Relaxed surfaces of Tb5Pd2Sb (I4/mcm)

Miller indices refer to the conventional cell with roughly a = 7.8 Å, c = 13.6 Å. A slab's termination, or an adsorbate's site, needn't be the most stable one. Unless it was free, the lattice is the bulk crystal's, which may come from another functional.

A (001) slab with NH3 added as an adsorbate (H3NPd8Sb4Tb20), relaxed in r2SCAN with the first 20 atoms held:
36
Lattice="7.7958 0 0 0 7.7958 0 0 0 27.4287" pbc="T T F"
Tb 2.59 1.308 6.562
Tb 6.488 2.59 6.562
Tb 1.308 5.206 6.562
Tb 5.206 6.488 6.562
Pd 4.945 1.047 8.264
Pd 1.047 2.851 8.264
Pd 6.749 4.945 8.264
Pd 2.851 6.749 8.264
Tb 0 0 8.457
Tb 3.898 3.898 8.457
Tb 2.684 1.214 10.276
Tb 6.582 2.684 10.276
Tb 1.214 5.112 10.276
Tb 5.112 6.582 10.276
Sb 0 0 11.735
Sb 3.898 3.898 11.735
Tb 5.112 1.214 13.194
Tb 1.214 2.684 13.194
Tb 6.582 5.112 13.194
Tb 2.684 6.582 13.194
Tb 7.773 0.017 15.048
Tb 3.914 3.875 15.048
Pd 2.86 1.043 15.094
Pd 6.751 2.854 15.09
Pd 1.035 4.933 15.089
Pd 4.941 6.758 15.094
Tb 1.33 2.571 17.003
Tb 6.469 5.229 17.002
Tb 2.555 6.453 16.979
Tb 5.163 1.266 17.113
Sb 3.896 3.919 18.257
Sb 0.02 7.795 18.257
N 3.994 0.1 19.177
H 3.026 0.295 19.44
H 4.195 6.929 19.443
H 4.558 0.67 19.808
